Relaxed structures from a DFT study of interstitial H at the antiphase boundary on (110) in SiC (F-43m)

They can include metastable forms and reference structures, such as a clean host or a free molecule. Learned potentials proposed many of the starting structures, and made any amorphous part.

A guest at one site (C176HSi176, charge +1), relaxed in r2SCAN:
353
Lattice="6.1609 -8.7129 0 6.1609 8.7129 0 0 0 34.0665" pbc="T T T"
C 6.154 -5.253 0.643
Si 4.608 -1.951 0.641
Si 7.703 -1.952 0.645
Si 4.602 -6.336 0.651
Si 7.711 -6.337 0.663
Si 1.532 -1.972 0.662
Si 10.779 -1.973 0.664
C 3.072 -0.878 0.672
C 6.157 -0.877 0.671
C 9.243 -0.875 0.675
Si 4.62 2.382 0.663
Si 7.694 2.384 0.662
C 3.077 3.473 0.672
C 6.156 3.475 0.675
C 9.235 3.476 0.67
C 6.155 7.833 0.676
Si 6.118 -4.056 2.018
Si 6.16 -8.511 2.221
Si 9.245 -4.158 2.211
Si 3.059 -4.149 2.208
C 7.69 -3.057 2.19
C 4.6 -3.05 2.193
Si 3.087 0.2 2.219
Si 6.16 0.212 2.217
Si 9.238 0.212 2.22
C 1.541 1.29 2.207
C 4.62 1.297 2.204
C 7.701 1.3 2.203
C 10.788 1.31 2.202
Si 6.155 4.563 2.218
C 4.612 5.652 2.204
C 7.693 5.656 2.202
H 6.819 -4.395 3.557
Si 4.595 -6.319 3.724
Si 1.538 -1.975 3.741
Si 4.626 -1.97 3.748
Si 7.694 -1.961 3.746
Si 10.78 -1.976 3.741
Si 4.629 2.381 3.741
Si 7.699 2.385 3.738
Si 7.755 -6.395 3.765
C 3.084 -0.892 3.776
C 6.16 -0.882 3.774
C 9.241 -0.885 3.773
C 3.079 3.468 3.776
C 6.162 3.474 3.774
C 9.244 3.486 3.769
C 6.159 7.827 3.775
C 6.211 -5.272 3.867
C 10.799 1.315 5.241
Si 6.164 -8.51 5.333
Si 3.074 -4.144 5.338
Si 9.245 -4.15 5.34
C 4.622 -3.068 5.261
C 7.694 -3.07 5.259
Si 3.096 0.194 5.343
Si 6.165 0.215 5.334
Si 9.247 0.219 5.327
C 1.554 1.267 5.276
C 4.624 1.292 5.255
C 7.707 1.298 5.251
Si 6.16 4.566 5.333
C 4.618 5.648 5.254
C 7.7 5.65 5.254
Si 6.147 -4.132 5.452
Si 4.614 -6.343 6.793
Si 7.711 -6.348 6.8
Si 1.54 -1.986 6.787
Si 4.626 -1.983 6.797
Si 7.708 -1.975 6.79
Si 10.783 -1.985 6.785
Si 4.624 2.371 6.787
Si 7.7 2.374 6.786
C 3.085 -0.897 6.919
C 6.165 -0.886 6.91
C 9.249 -0.881 6.906
C 3.082 3.467 6.913
C 6.161 3.468 6.91
C 9.241 3.469 6.911
C 6.16 7.824 6.91
C 6.161 -5.255 6.959
C 6.165 -4.56 8.426
C 3.083 -0.205 8.401
C 6.163 -0.201 8.398
C 9.242 -0.202 8.397
C 3.082 4.154 8.399
C 6.162 4.154 8.397
C 9.243 4.156 8.397
C 6.161 8.51 8.397
Si 4.624 -3.467 8.545
Si 7.706 -3.464 8.542
Si 1.542 0.886 8.541
Si 4.622 0.891 8.535
Si 7.702 0.892 8.533
Si 10.781 0.886 8.537
Si 4.622 5.247 8.534
Si 7.701 5.247 8.534
Si 6.163 -5.662 9.999
Si 3.081 -1.303 9.988
Si 6.162 -1.301 9.986
Si 9.243 -1.302 9.985
Si 3.082 3.053 9.986
Si 6.162 3.054 9.983
Si 9.242 3.054 9.985
Si 6.162 7.409 9.985
C 4.622 -2.383 10.057
C 7.703 -2.382 10.056
C 1.542 1.97 10.057
C 4.622 1.972 10.053
C 7.702 1.973 10.051
C 10.783 1.972 10.052
C 4.621 6.329 10.052
C 7.702 6.329 10.053
C 6.162 -4.562 11.537
C 3.082 -0.206 11.532
C 6.162 -0.205 11.53
C 9.242 -0.205 11.53
C 3.081 4.151 11.53
C 6.162 4.151 11.529
C 9.242 4.151 11.53
C 6.162 8.507 11.53
Si 4.621 -3.476 11.575
Si 7.702 -3.476 11.574
Si 1.542 0.879 11.574
Si 4.621 0.881 11.572
Si 7.702 0.882 11.571
Si 10.782 0.88 11.572
Si 4.621 5.237 11.571
Si 7.702 5.237 11.571
Si 6.161 -5.656 13.091
C 4.621 -2.386 13.1
C 7.702 -2.386 13.1
Si 3.081 -1.299 13.088
Si 6.161 -1.299 13.087
Si 9.242 -1.299 13.087
C 1.541 1.97 13.1
C 4.621 1.97 13.099
C 7.701 1.97 13.098
C 10.782 1.97 13.099
Si 3.081 3.057 13.088
Si 6.161 3.057 13.086
Si 9.242 3.057 13.087
C 4.621 6.326 13.098
C 7.701 6.326 13.099
Si 6.161 7.413 13.087
C 6.161 -4.564 14.628
Si 4.621 -3.475 14.637
Si 7.701 -3.475 14.637
C 3.08 -0.207 14.626
C 6.161 -0.207 14.626
C 9.241 -0.207 14.625
Si 1.54 0.881 14.637
Si 4.62 0.882 14.636
Si 7.701 0.882 14.636
Si 10.781 0.881 14.636
C 3.08 4.149 14.626
C 6.161 4.149 14.625
C 9.241 4.149 14.625
Si 4.62 5.238 14.636
Si 7.701 5.238 14.636
C 6.161 8.505 14.626
Si 6.16 -5.654 16.173
C 4.62 -2.386 16.17
C 7.701 -2.386 16.169
Si 3.08 -1.298 16.172
Si 6.16 -1.298 16.172
Si 9.241 -1.298 16.172
C 1.54 1.97 16.17
C 4.62 1.971 16.169
C 7.701 1.971 16.169
C 10.781 1.97 16.169
Si 3.08 3.059 16.172
Si 6.16 3.059 16.171
Si 9.241 3.059 16.172
C 4.62 6.327 16.169
C 7.701 6.327 16.169
Si 6.16 7.415 16.172
C 6.16 -4.563 17.713
Si 4.62 -3.474 17.708
Si 7.7 -3.474 17.707
C 3.079 -0.207 17.713
C 6.16 -0.207 17.712
C 9.24 -0.207 17.712
Si 1.539 0.882 17.708
Si 4.62 0.882 17.707
Si 7.7 0.882 17.707
Si 10.781 0.882 17.707
C 3.079 4.15 17.712
C 6.16 4.15 17.712
C 9.24 4.15 17.712
Si 4.62 5.239 17.707
Si 7.7 5.239 17.707
C 6.16 8.506 17.712
C 4.619 -2.385 19.239
C 7.7 -2.385 19.239
C 1.539 1.971 19.239
C 4.619 1.971 19.239
C 7.7 1.971 19.239
C 10.78 1.971 19.239
C 4.619 6.327 19.239
C 7.7 6.327 19.239
Si 6.16 -5.655 19.257
Si 3.079 -1.298 19.256
Si 6.16 -1.298 19.256
Si 9.24 -1.298 19.256
Si 3.079 3.058 19.256
Si 6.159 3.058 19.256
Si 9.24 3.058 19.256
Si 6.16 7.415 19.256
C 6.159 -4.561 20.808
Si 4.619 -3.474 20.771
Si 7.699 -3.474 20.771
C 3.079 -0.204 20.808
C 6.159 -0.204 20.807
C 9.24 -0.204 20.807
Si 1.538 0.882 20.771
Si 4.619 0.882 20.771
Si 7.699 0.882 20.771
Si 10.78 0.882 20.771
C 3.079 4.152 20.807
C 6.159 4.152 20.807
C 9.24 4.152 20.807
Si 4.619 5.238 20.771
Si 7.699 5.238 20.771
C 6.159 8.509 20.807
C 4.619 -2.382 22.284
C 7.699 -2.382 22.284
C 1.538 1.975 22.284
C 4.619 1.975 22.284
C 7.699 1.975 22.284
C 10.78 1.974 22.284
C 4.619 6.331 22.284
C 7.699 6.331 22.284
Si 6.159 -5.657 22.357
Si 3.078 -1.301 22.357
Si 6.159 -1.301 22.357
Si 9.239 -1.301 22.357
Si 3.078 3.056 22.357
Si 6.159 3.056 22.357
Si 9.239 3.056 22.357
Si 6.159 7.412 22.357
Si 4.618 -3.463 23.805
Si 7.699 -3.463 23.805
Si 1.538 0.893 23.806
Si 4.618 0.893 23.806
Si 7.699 0.893 23.806
Si 10.779 0.893 23.806
Si 4.618 5.249 23.806
Si 7.699 5.25 23.806
C 6.159 -4.556 23.938
C 3.078 -0.2 23.938
C 6.159 -0.199 23.938
C 9.239 -0.2 23.938
C 3.078 4.157 23.938
C 6.159 4.157 23.938
C 9.239 4.157 23.938
C 6.159 8.513 23.939
C 6.158 -5.243 25.423
C 3.078 -0.886 25.424
C 6.158 -0.886 25.424
C 9.239 -0.886 25.424
C 3.078 3.47 25.424
C 6.158 3.47 25.424
C 9.239 3.47 25.424
C 6.158 7.827 25.424
Si 4.618 -1.98 25.55
Si 7.698 -1.98 25.55
Si 4.618 -6.336 25.55
Si 7.699 -6.336 25.55
Si 1.538 -1.98 25.551
Si 10.779 -1.98 25.551
Si 4.618 2.377 25.55
Si 7.698 2.377 25.55
Si 6.158 -8.499 26.999
Si 3.077 -4.142 26.998
Si 6.158 -4.142 26.997
Si 9.239 -4.142 26.999
Si 3.078 0.215 26.999
Si 6.158 0.215 26.998
Si 9.238 0.214 26.998
Si 6.158 4.571 26.999
C 4.618 -3.061 27.077
C 7.698 -3.061 27.077
C 1.537 1.295 27.078
C 4.618 1.296 27.078
C 7.698 1.296 27.078
C 10.779 1.295 27.078
C 4.618 5.652 27.079
C 7.698 5.652 27.078
Si 4.617 -6.325 28.584
Si 7.698 -6.325 28.585
C 6.158 -5.239 28.552
Si 1.537 -1.969 28.586
Si 4.617 -1.968 28.584
Si 7.698 -1.968 28.584
Si 10.778 -1.969 28.586
C 3.077 -0.882 28.555
C 6.158 -0.882 28.555
C 9.238 -0.882 28.555
Si 4.618 2.388 28.586
Si 7.698 2.388 28.585
C 3.077 3.474 28.555
C 6.158 3.475 28.556
C 9.238 3.474 28.555
C 6.158 7.831 28.556
Si 6.157 -8.503 30.102
Si 3.076 -4.145 30.099
Si 6.157 -4.144 30.093
Si 9.238 -4.145 30.1
C 4.617 -3.058 30.121
C 7.698 -3.058 30.122
Si 3.077 0.211 30.1
Si 6.157 0.212 30.099
Si 9.237 0.211 30.1
C 1.536 1.298 30.124
C 4.617 1.299 30.124
C 7.698 1.299 30.124
C 10.778 1.298 30.123
Si 6.157 4.567 30.102
C 4.617 5.655 30.125
C 7.697 5.655 30.124
Si 4.614 -6.327 31.647
C 6.157 -5.24 31.641
Si 4.616 -1.966 31.645
Si 7.698 -1.967 31.645
C 6.157 -0.879 31.65
C 9.237 3.476 31.65
Si 7.699 -6.328 31.65
Si 1.535 -1.97 31.652
Si 10.778 -1.971 31.653
C 3.076 -0.88 31.651
C 9.238 -0.88 31.65
Si 4.617 2.387 31.651
Si 7.696 2.387 31.651
C 3.076 3.476 31.651
C 6.157 3.476 31.652
C 6.157 7.832 31.652
Si 6.156 -8.506 33.19
Si 3.072 -4.146 33.185
Si 6.158 -4.139 33.154
Si 9.24 -4.148 33.187
C 4.616 -3.057 33.19
C 7.699 -3.056 33.192
Si 3.076 0.211 33.186
Si 6.157 0.214 33.185
Si 9.236 0.21 33.186
C 1.534 1.298 33.197
C 4.616 1.299 33.195
C 7.697 1.299 33.195
C 10.777 1.296 33.192
Si 6.156 4.565 33.191
C 4.616 5.655 33.197
C 7.696 5.656 33.196

A guest at one site (C176HSi176, charge +1), relaxed in r2SCAN:
353
Lattice="6.1609 -8.7129 0 6.1609 8.7129 0 0 0 34.0665" pbc="T T T"
Si 4.619 -6.33 0.66
Si 7.7 -6.326 0.65
C 6.158 -5.239 0.676
Si 1.541 -1.976 0.663
Si 4.619 -1.972 0.664
Si 7.699 -1.972 0.661
Si 10.781 -1.972 0.658
C 3.079 -0.884 0.679
C 6.159 -0.883 0.677
C 9.241 -0.885 0.675
Si 4.62 2.383 0.661
Si 7.7 2.381 0.663
C 3.079 3.473 0.672
C 6.16 3.471 0.676
C 9.241 3.471 0.677
C 6.162 7.828 0.674
Si 6.158 -8.504 2.203
Si 3.081 -4.155 2.215
Si 6.155 -4.142 2.21
Si 9.242 -4.141 2.201
C 4.614 -3.056 2.208
C 7.698 -3.059 2.203
Si 3.083 0.208 2.212
Si 6.16 0.207 2.215
Si 9.238 0.204 2.212
C 1.542 1.295 2.194
C 4.619 1.295 2.205
C 7.7 1.294 2.204
C 10.781 1.291 2.202
Si 6.161 4.558 2.214
C 4.621 5.649 2.195
C 7.702 5.646 2.204
Si 4.618 -6.337 3.726
Si 7.721 -6.287 3.668
Si 1.543 -1.992 3.733
Si 4.618 -1.971 3.741
Si 7.695 -1.972 3.733
Si 10.766 -1.99 3.723
Si 4.621 2.384 3.73
Si 7.7 2.379 3.734
C 6.162 -5.243 3.772
C 3.063 -0.874 3.787
C 6.154 -0.883 3.776
C 9.238 -0.888 3.772
C 3.09 3.483 3.764
C 6.161 3.467 3.775
C 9.245 3.463 3.777
C 6.159 7.804 3.753
C 1.519 1.35 5.24
C 4.625 5.649 5.248
Si 3.085 -4.154 5.326
Si 6.167 -4.14 5.325
Si 9.246 -4.134 5.318
C 4.621 -3.066 5.255
C 7.703 -3.061 5.252
Si 12.236 0.078 5.314
Si 3.086 0.185 5.348
Si 6.151 0.208 5.328
Si 9.222 0.2 5.327
C 4.591 1.299 5.257
C 7.692 1.292 5.253
C 10.785 1.275 5.254
Si 6.165 4.559 5.325
C 7.705 5.642 5.252
H 6.678 -6.94 5.475
Si 4.62 -6.347 6.793
Si 1.544 -2.006 6.785
Si 4.62 -1.986 6.782
Si 7.695 -1.983 6.782
Si 10.766 -2.001 6.784
Si 4.636 2.376 6.789
Si 7.708 2.369 6.783
Si 7.769 -6.281 6.873
C 6.18 -5.25 6.913
C 3.068 -0.887 6.916
C 6.155 -0.887 6.91
C 9.238 -0.891 6.91
C 3.119 3.498 6.914
C 6.172 3.467 6.909
C 9.25 3.465 6.907
C 6.163 7.802 6.917
C 6.163 -4.555 8.4
C 3.086 -0.206 8.402
C 6.163 -0.202 8.397
C 9.244 -0.204 8.397
C 9.245 4.149 8.396
C 3.085 4.168 8.408
C 6.163 4.152 8.397
C 6.166 8.512 8.386
Si 4.618 -3.465 8.534
Si 7.701 -3.454 8.537
Si 1.551 0.877 8.548
Si 4.627 0.892 8.536
Si 7.704 0.891 8.532
Si 10.781 0.888 8.535
Si 4.628 5.248 8.541
Si 7.705 5.239 8.537
Si 6.161 -5.658 9.988
Si 3.086 -1.307 9.988
Si 6.163 -1.3 9.985
Si 9.244 -1.3 9.986
Si 3.086 3.056 9.991
Si 6.165 3.053 9.986
Si 9.244 3.051 9.985
Si 6.167 7.41 9.986
C 4.625 -2.386 10.053
C 7.704 -2.381 10.056
C 1.543 1.972 10.053
C 4.623 1.973 10.053
C 7.704 1.971 10.052
C 10.786 1.97 10.052
C 4.626 6.333 10.053
C 7.705 6.327 10.051
C 6.164 -4.563 11.531
C 3.084 -0.206 11.53
C 6.163 -0.205 11.53
C 9.245 -0.205 11.53
C 9.245 4.149 11.529
C 3.084 4.153 11.531
C 6.164 4.15 11.529
C 6.165 8.507 11.528
Si 4.624 -3.477 11.573
Si 7.704 -3.474 11.573
Si 1.544 0.88 11.575
Si 4.624 0.881 11.573
Si 7.704 0.881 11.572
Si 10.785 0.88 11.573
Si 4.625 5.238 11.573
Si 7.705 5.236 11.572
Si 6.164 -5.656 13.09
C 4.624 -2.387 13.099
C 7.704 -2.386 13.099
Si 3.084 -1.3 13.089
Si 6.164 -1.299 13.089
Si 9.244 -1.299 13.089
C 1.544 1.97 13.099
C 4.623 1.97 13.099
C 7.704 1.97 13.099
C 10.785 1.969 13.099
Si 3.084 3.058 13.09
Si 6.164 3.057 13.089
Si 9.244 3.057 13.088
C 4.624 6.327 13.099
C 7.704 6.325 13.098
Si 6.164 7.413 13.088
C 6.164 -4.564 14.626
Si 4.623 -3.475 14.638
Si 7.704 -3.475 14.638
C 3.083 -0.208 14.626
C 6.163 -0.208 14.626
C 9.244 -0.208 14.626
Si 1.543 0.881 14.638
Si 4.623 0.881 14.638
Si 7.704 0.881 14.638
Si 10.784 0.881 14.638
C 3.083 4.149 14.626
C 6.164 4.149 14.626
C 9.244 4.148 14.626
Si 4.624 5.238 14.638
Si 7.704 5.237 14.638
C 6.164 8.505 14.625
Si 6.163 -5.655 16.174
C 4.623 -2.387 16.17
C 7.704 -2.387 16.17
Si 3.083 -1.299 16.174
Si 6.163 -1.298 16.174
Si 9.244 -1.298 16.174
C 1.543 1.97 16.17
C 4.623 1.97 16.17
C 7.704 1.97 16.17
C 10.784 1.97 16.169
Si 3.083 3.058 16.174
Si 6.163 3.058 16.174
Si 9.244 3.058 16.174
C 4.623 6.326 16.17
C 7.704 6.326 16.169
Si 6.163 7.414 16.174
C 6.163 -4.564 17.713
Si 4.623 -3.475 17.71
Si 7.703 -3.475 17.71
C 3.083 -0.208 17.713
C 6.163 -0.208 17.713
C 9.244 -0.208 17.713
Si 1.542 0.881 17.71
Si 4.623 0.881 17.71
Si 7.703 0.881 17.71
Si 10.784 0.881 17.71
C 3.083 4.149 17.713
C 6.163 4.149 17.713
C 9.244 4.148 17.713
Si 4.623 5.238 17.71
Si 7.703 5.237 17.71
C 6.163 8.505 17.713
C 4.623 -2.387 19.24
C 7.703 -2.387 19.241
C 1.542 1.97 19.24
C 4.623 1.97 19.24
C 7.703 1.97 19.24
C 10.784 1.97 19.24
C 4.623 6.326 19.24
C 7.703 6.326 19.24
Si 6.163 -5.656 19.259
Si 3.082 -1.3 19.259
Si 6.163 -1.299 19.259
Si 9.243 -1.299 19.259
Si 3.082 3.057 19.259
Si 6.163 3.057 19.259
Si 9.243 3.057 19.259
Si 6.163 7.413 19.259
C 6.163 -4.562 20.809
Si 4.622 -3.476 20.775
Si 7.703 -3.476 20.775
C 3.082 -0.206 20.809
C 6.163 -0.206 20.809
C 9.243 -0.206 20.809
Si 1.542 0.88 20.774
Si 4.622 0.88 20.775
Si 7.703 0.88 20.775
Si 10.783 0.88 20.774
C 3.082 4.15 20.809
C 6.163 4.15 20.809
C 9.243 4.15 20.809
Si 4.622 5.237 20.774
Si 7.703 5.237 20.774
C 6.163 8.507 20.809
C 4.622 -2.384 22.286
C 7.702 -2.384 22.286
C 1.542 1.973 22.286
C 4.622 1.973 22.286
C 7.702 1.973 22.286
C 10.783 1.973 22.286
C 4.622 6.329 22.286
C 7.702 6.329 22.286
Si 6.162 -5.659 22.361
Si 3.082 -1.303 22.361
Si 6.162 -1.303 22.361
Si 9.243 -1.303 22.361
Si 3.082 3.054 22.361
Si 6.162 3.054 22.361
Si 9.243 3.054 22.361
Si 6.162 7.41 22.361
Si 4.622 -3.466 23.81
Si 7.702 -3.466 23.81
Si 1.541 0.891 23.81
Si 4.622 0.891 23.81
Si 7.702 0.891 23.81
Si 10.783 0.891 23.81
Si 4.622 5.247 23.81
Si 7.702 5.247 23.81
C 6.162 -4.559 23.941
C 3.082 -0.202 23.941
C 6.162 -0.202 23.941
C 9.242 -0.202 23.941
C 3.082 4.154 23.941
C 6.162 4.154 23.941
C 9.242 4.154 23.941
C 6.162 8.511 23.941
C 6.162 -5.245 25.427
C 3.081 -0.889 25.427
C 6.162 -0.889 25.427
C 9.242 -0.889 25.427
C 3.081 3.467 25.426
C 6.162 3.467 25.427
C 9.242 3.467 25.427
C 6.162 7.824 25.427
Si 4.621 -6.339 25.555
Si 7.702 -6.339 25.555
Si 1.541 -1.983 25.555
Si 4.621 -1.983 25.555
Si 7.702 -1.983 25.555
Si 10.782 -1.983 25.555
Si 4.621 2.374 25.555
Si 7.702 2.374 25.555
Si 6.161 -8.502 27.003
Si 3.081 -4.145 27.004
Si 6.161 -4.145 27.003
Si 9.242 -4.145 27.003
Si 3.081 0.211 27.004
Si 6.161 0.211 27.004
Si 9.242 0.211 27.003
Si 6.161 4.568 27.004
C 4.621 -3.064 27.081
C 7.702 -3.064 27.081
C 1.541 1.292 27.081
C 4.621 1.292 27.081
C 7.702 1.292 27.081
C 10.782 1.292 27.081
C 4.621 5.649 27.081
C 7.702 5.649 27.081
Si 4.621 -6.328 28.59
Si 7.701 -6.328 28.59
C 6.161 -5.242 28.559
Si 1.54 -1.972 28.591
Si 4.621 -1.972 28.591
Si 7.701 -1.972 28.59
Si 10.782 -1.972 28.59
C 3.081 -0.886 28.559
C 6.161 -0.885 28.559
C 9.242 -0.885 28.558
Si 4.621 2.384 28.59
Si 7.701 2.384 28.591
C 3.081 3.471 28.558
C 6.161 3.471 28.559
C 9.242 3.471 28.559
C 6.161 7.827 28.558
Si 6.161 -8.505 30.105
Si 3.08 -4.149 30.106
Si 6.161 -4.148 30.105
Si 9.241 -4.148 30.104
C 4.62 -3.061 30.128
C 7.701 -3.061 30.127
Si 3.08 0.208 30.106
Si 6.161 0.208 30.106
Si 9.241 0.208 30.105
C 1.54 1.295 30.126
C 4.62 1.295 30.127
C 7.701 1.295 30.127
C 10.782 1.295 30.127
Si 6.161 4.564 30.106
C 4.621 5.651 30.126
C 7.701 5.651 30.128
Si 4.62 -6.329 31.655
Si 7.701 -6.329 31.652
C 6.16 -5.24 31.654
Si 1.54 -1.974 31.656
Si 4.62 -1.973 31.656
Si 7.701 -1.972 31.655
Si 10.781 -1.973 31.654
C 3.08 -0.884 31.656
C 6.16 -0.884 31.655
C 9.241 -0.884 31.654
Si 4.62 2.383 31.655
Si 7.701 2.383 31.656
C 3.08 3.473 31.653
C 6.161 3.472 31.655
C 9.241 3.472 31.655
C 6.161 7.828 31.654
Si 6.16 -8.507 33.189
Si 3.08 -4.151 33.193
Si 6.159 -4.148 33.19
Si 9.241 -4.148 33.188
C 4.619 -3.061 33.2
C 7.7 -3.061 33.198
Si 3.08 0.206 33.192
Si 6.16 0.206 33.192
Si 9.24 0.206 33.191
C 1.539 1.295 33.195
C 4.62 1.295 33.199
C 7.701 1.294 33.199
C 10.781 1.294 33.198
Si 6.161 4.562 33.192
C 4.621 5.651 33.196
C 7.701 5.65 33.199
